Relaxed surfaces of HfPd3 (P63/mmc)

Miller indices refer to the conventional cell with roughly a = 5.6 Å, c = 9.2 Å. A slab's termination, or an adsorbate's site, needn't be the most stable one. Unless it was free, the lattice is the bulk crystal's, which may come from another functional.

A (0001) slab with H added as an adsorbate (HHf12Pd36), relaxed in RPBE with the first 24 atoms held:
49
Lattice="0 9.8952 0 -8.5695 4.9476 0 0 0 22.0331" pbc="T T F"
Pd -4.316 2.492 6.276
Pd -1.397 2.492 6.276
Pd -5.713 4.911 6.276
Pd 0 4.911 6.276
Pd -7.173 7.44 6.276
Pd -4.253 7.44 6.276
Pd -1.46 7.44 6.276
Pd -2.857 9.859 6.276
Pd -7.11 12.387 6.276
Hf 0 0 6.445
Hf -2.857 4.948 6.445
Hf -5.713 9.895 6.445
Pd -1.447 0.835 8.594
Hf -5.713 3.298 8.594
Pd -2.857 3.277 8.594
Hf 0 3.298 8.594
Pd -7.123 5.783 8.594
Pd -4.303 5.783 8.594
Pd -1.41 5.783 8.594
Pd -5.713 8.225 8.594
Hf -2.857 8.246 8.594
Pd 0 8.225 8.594
Pd -7.16 10.73 8.594
Pd -4.266 10.73 8.594
Pd -4.285 2.474 10.942
Pd 0 4.947 10.942
Pd -4.284 7.422 10.942
Hf 0 0 10.984
Pd -1.423 2.471 10.951
Pd -5.718 4.944 10.951
Hf -2.857 4.948 11.01
Pd -7.147 7.418 10.951
Pd -1.428 7.428 10.951
Hf -5.713 9.895 11.01
Pd -2.851 9.892 10.951
Pd -7.141 12.375 10.951
Hf -2.888 1.667 13.139
Hf -5.682 6.615 13.139
Hf 0 6.561 13.139
Pd 0 1.622 13.302
Pd -7.165 4.136 13.302
Pd -4.268 4.139 13.283
Pd -1.451 4.129 13.283
Pd -2.851 6.574 13.283
Pd -7.119 9.077 13.283
Pd -4.301 9.087 13.283
Pd -1.405 9.084 13.302
Pd -5.719 11.522 13.283
H 0 0 14.24

A (0001) slab with H added as an adsorbate (HHf12Pd36), relaxed in RPBE with the first 24 atoms held:
49
Lattice="0 9.8952 0 -8.5695 4.9476 0 0 0 22.0331" pbc="T T F"
Pd 0 1.623 6.284
Pd -7.164 4.136 6.284
Pd -4.262 4.136 6.284
Pd -1.451 4.136 6.284
Pd -2.857 6.571 6.284
Pd -7.119 9.084 6.284
Pd -4.307 9.084 6.284
Pd -1.406 9.084 6.284
Pd -5.713 11.518 6.284
Hf -2.857 1.649 6.387
Hf -5.713 6.597 6.387
Hf 0 6.597 6.387
Hf 0 0 8.594
Pd -4.285 2.474 8.594
Pd -1.428 2.474 8.594
Pd -5.713 4.948 8.594
Hf -2.857 4.948 8.594
Pd 0 4.948 8.594
Pd -7.141 7.421 8.594
Pd -4.285 7.421 8.594
Pd -1.428 7.421 8.594
Hf -5.713 9.895 8.594
Pd -2.857 9.895 8.594
Pd -7.141 12.369 8.594
Pd -1.45 0.837 10.92
Pd -2.859 3.275 10.929
Pd -7.12 5.782 10.928
Pd -4.306 5.781 10.928
Pd -1.406 5.785 10.92
Pd -5.713 8.22 10.92
Pd -7.16 10.734 10.928
Pd -4.265 10.734 10.929
Pd -8.567 13.17 10.928
Hf -5.713 3.298 11.058
Hf 0 3.298 11.105
Hf -2.856 8.246 11.105
Hf -0.035 0.02 13.063
Hf -2.82 4.968 13.063
Hf -5.713 9.853 13.063
Pd -4.304 2.485 13.319
Pd -1.413 2.494 13.316
Pd -5.713 4.924 13.318
Pd -7.165 7.422 13.316
Pd -4.258 7.422 13.316
Pd -1.441 7.442 13.316
Pd -8.557 9.872 13.316
Pd -2.866 9.872 13.316
Pd -7.121 12.381 13.319
H -5.71 3.297 14.237

A (0001) slab with CO added as an adsorbate (CHf12OPd36), relaxed in RPBE with the first 24 atoms held:
50
Lattice="0 9.8952 0 -8.5695 4.9476 0 0 0 22.0331" pbc="T T F"
Pd -4.316 2.492 6.276
Pd -1.397 2.492 6.276
Pd -5.713 4.911 6.276
Pd 0 4.911 6.276
Pd -7.173 7.44 6.276
Pd -4.253 7.44 6.276
Pd -1.46 7.44 6.276
Pd -2.857 9.859 6.276
Pd -7.11 12.387 6.276
Hf 0 0 6.445
Hf -2.857 4.948 6.445
Hf -5.713 9.895 6.445
Pd -1.447 0.835 8.594
Hf -5.713 3.298 8.594
Pd -2.857 3.277 8.594
Hf 0 3.298 8.594
Pd -7.123 5.783 8.594
Pd -4.303 5.783 8.594
Pd -1.41 5.783 8.594
Pd -5.713 8.225 8.594
Hf -2.857 8.246 8.594
Pd 0 8.225 8.594
Pd -7.16 10.73 8.594
Pd -4.266 10.73 8.594
Hf 0 0 10.943
Pd -4.29 2.478 10.943
Pd 0 4.942 10.943
Pd -4.279 7.425 10.943
Pd -1.421 2.46 10.961
Pd -5.729 4.949 10.962
Hf -2.857 4.948 11.007
Pd -7.148 7.408 10.962
Pd -1.42 7.435 10.961
Hf -5.713 9.896 11.007
Pd -2.84 9.896 10.962
Pd -7.15 12.383 10.961
Hf -2.932 1.694 13.137
Hf 0 6.51 13.138
Hf -5.636 6.642 13.138
Pd 0 1.622 13.333
Pd -7.166 4.138 13.334
Pd -1.458 4.116 13.291
Pd -4.276 4.153 13.291
Pd -2.835 6.576 13.291
Pd -7.112 9.064 13.291
Pd -4.293 9.101 13.291
Pd -1.403 9.086 13.334
Pd -5.734 11.523 13.291
C -8.569 14.841 14.715
O 0 -0.001 15.903

A (0001) slab with CO added as an adsorbate (CHf12OPd36), relaxed in RPBE with the first 24 atoms held:
50
Lattice="0 9.8952 0 -8.5695 4.9476 0 0 0 22.0331" pbc="T T F"
Pd 0 1.623 6.284
Pd -7.164 4.136 6.284
Pd -4.262 4.136 6.284
Pd -1.451 4.136 6.284
Pd -2.857 6.571 6.284
Pd -7.119 9.084 6.284
Pd -4.307 9.084 6.284
Pd -1.406 9.084 6.284
Pd -5.713 11.518 6.284
Hf -2.857 1.649 6.387
Hf -5.713 6.597 6.387
Hf 0 6.597 6.387
Hf 0 0 8.594
Pd -4.285 2.474 8.594
Pd -1.428 2.474 8.594
Pd -5.713 4.948 8.594
Hf -2.857 4.948 8.594
Pd 0 4.948 8.594
Pd -7.141 7.421 8.594
Pd -4.285 7.421 8.594
Pd -1.428 7.421 8.594
Hf -5.713 9.895 8.594
Pd -2.857 9.895 8.594
Pd -7.141 12.369 8.594
Pd -1.459 0.843 10.921
Pd -2.866 3.277 10.938
Pd -7.117 5.774 10.938
Pd -4.308 5.774 10.938
Pd -1.397 5.791 10.921
Pd -5.713 8.21 10.921
Pd -7.155 10.739 10.938
Pd -4.271 10.739 10.937
Pd -8.559 13.172 10.938
Hf -5.713 3.298 10.998
Hf 0 3.298 11.094
Hf -2.856 8.246 11.094
Hf -0.08 0.047 13.059
Hf -2.775 4.995 13.059
Hf -5.713 9.802 13.059
Pd -4.306 2.486 13.341
Pd -1.422 2.51 13.323
Pd -5.712 4.921 13.341
Pd -7.175 7.408 13.322
Pd -4.25 7.408 13.323
Pd -1.433 7.458 13.323
Pd -8.54 9.873 13.323
Pd -2.884 9.872 13.323
Pd -7.118 12.382 13.342
C -5.711 13.191 14.709
O -5.711 3.297 15.895

A (0001) slab with CO added as an adsorbate (CHf12OPd36), relaxed in RPBE with the first 24 atoms held:
50
Lattice="0 9.8952 0 -8.5695 4.9476 0 0 0 22.0331" pbc="T T F"
Pd 0 1.623 6.284
Pd -7.164 4.136 6.284
Pd -4.262 4.136 6.284
Pd -1.451 4.136 6.284
Pd -2.857 6.571 6.284
Pd -7.119 9.084 6.284
Pd -4.307 9.084 6.284
Pd -1.406 9.084 6.284
Pd -5.713 11.518 6.284
Hf -2.857 1.649 6.387
Hf -5.713 6.597 6.387
Hf 0 6.597 6.387
Hf 0 0 8.594
Pd -4.285 2.474 8.594
Pd -1.428 2.474 8.594
Pd -5.713 4.948 8.594
Hf -2.857 4.948 8.594
Pd 0 4.948 8.594
Pd -7.141 7.421 8.594
Pd -4.285 7.421 8.594
Pd -1.428 7.421 8.594
Hf -5.713 9.895 8.594
Pd -2.857 9.895 8.594
Pd -7.141 12.369 8.594
Pd -1.45 0.837 10.92
Pd -2.858 3.276 10.92
Pd -7.12 5.785 10.92
Pd -4.303 5.785 10.92
Pd -1.408 5.782 10.92
Pd -5.711 8.224 10.92
Pd 0 8.221 10.92
Pd -7.161 10.73 10.92
Pd -4.266 10.732 10.92
Hf -5.721 3.303 11.089
Hf 0 3.289 11.089
Hf -2.849 8.251 11.089
Hf 0 0 13.133
Hf -2.857 4.948 13.073
Hf -5.713 9.895 13.073
Pd -4.303 2.484 13.302
Pd -1.419 2.5 13.299
Pd -5.695 4.927 13.299
Pd 0 4.926 13.302
Pd -7.151 7.447 13.299
Pd -4.266 7.432 13.302
Pd -1.455 7.417 13.299
Pd -2.874 9.874 13.299
Pd -7.114 12.364 13.299
C 0 0 15.455
O 0 0 16.606
